Relaxed structures: CaI2 on ZrNBr

In the stack, the two sheets are strained by up to about 3% to share a cell.

The stack (Br26Ca9I18N26Zr26), relaxed in r2SCAN+rVV10:
105
Lattice="13.2919 0 0 6.6459 11.5111 0 0 0 27.8059" pbc="T T F"
Br 2.045 0.591 7.03
Br 11.757 1.476 7.03
Br 8.179 2.361 7.03
Br 4.601 3.247 7.03
Br 14.315 4.132 7.031
Br 10.736 5.018 7.03
Br 7.157 5.903 7.03
Br 16.87 6.789 7.03
Br 13.292 7.674 7.03
Br 9.713 8.559 7.03
Br 6.135 9.444 7.03
Br 15.848 10.331 7.03
Br 12.27 11.215 7.03
Zr 0 0 8.99
Zr 9.711 0.886 8.994
Zr 6.134 1.772 8.995
Zr 2.558 2.658 8.994
Zr 12.27 3.543 8.994
Zr 8.69 4.427 8.995
Zr 5.113 5.313 8.995
Zr 14.825 6.199 8.995
Zr 11.248 7.084 8.995
Zr 7.669 7.967 8.994
Zr 17.381 8.854 8.994
Zr 13.803 9.739 8.995
Zr 10.225 10.625 8.994
N 7.667 0.295 9.421
N 4.09 1.18 9.422
N 13.803 2.066 9.42
N 10.224 2.952 9.421
N 6.646 3.837 9.422
N 3.067 4.723 9.421
N 12.781 5.609 9.421
N 9.203 6.493 9.421
N 5.623 7.379 9.422
N 15.335 8.265 9.421
N 11.759 9.149 9.422
N 8.18 10.035 9.42
N 17.893 10.92 9.42
N 0.001 -0.001 11.133
N 9.712 0.886 11.134
N 6.135 1.771 11.139
N 2.558 2.657 11.136
N 12.27 3.545 11.134
N 8.69 4.429 11.138
N 5.112 5.312 11.139
N 14.826 6.198 11.139
N 11.247 7.084 11.139
N 7.668 7.968 11.136
N 17.379 8.853 11.135
N 13.802 9.74 11.139
N 10.227 10.624 11.136
Zr 7.669 0.295 11.565
Zr 4.09 1.179 11.564
Zr 13.803 2.065 11.56
Zr 10.226 2.952 11.562
Zr 6.646 3.837 11.568
Zr 3.067 4.721 11.566
Zr 12.782 5.608 11.565
Zr 9.201 6.494 11.566
Zr 5.622 7.379 11.564
Zr 15.336 8.265 11.565
Zr 11.758 9.149 11.566
Zr 8.179 10.036 11.562
Zr 17.893 10.921 11.56
Br 2.04 0.582 13.517
Br 11.763 1.476 13.505
Br 8.186 2.366 13.53
Br 4.601 3.243 13.538
Br 14.319 4.125 13.527
Br 10.743 5.017 13.531
Br 7.155 5.905 13.538
Br 16.867 6.791 13.535
Br 13.293 7.675 13.539
Br 9.708 8.557 13.535
Br 6.126 9.449 13.515
Br 15.848 10.339 13.524
Br 12.269 11.215 13.536
I 6.952 1.446 17.229
I 2.529 1.457 17.24
I 4.743 5.286 17.225
I 9.168 5.286 17.229
I 13.597 5.291 17.232
I 6.965 9.121 17.242
I 11.389 9.123 17.226
I 15.817 9.116 17.235
I 11.381 1.448 17.252
Ca 0.31 0.17 19.032
Ca 4.742 0.169 19.03
Ca 9.17 0.169 19.032
Ca 2.525 4.01 19.03
Ca 6.957 4.008 19.029
Ca 11.386 4.009 19.031
Ca 4.741 7.843 19.03
Ca 9.173 7.842 19.03
Ca 13.601 7.844 19.03
I 4.741 2.728 20.827
I 9.171 2.728 20.827
I 13.602 2.728 20.827
I 6.955 6.565 20.827
I 11.386 6.565 20.827
I 15.817 6.565 20.827
I 9.172 10.402 20.827
I 13.602 10.402 20.827
I 18.032 10.401 20.827
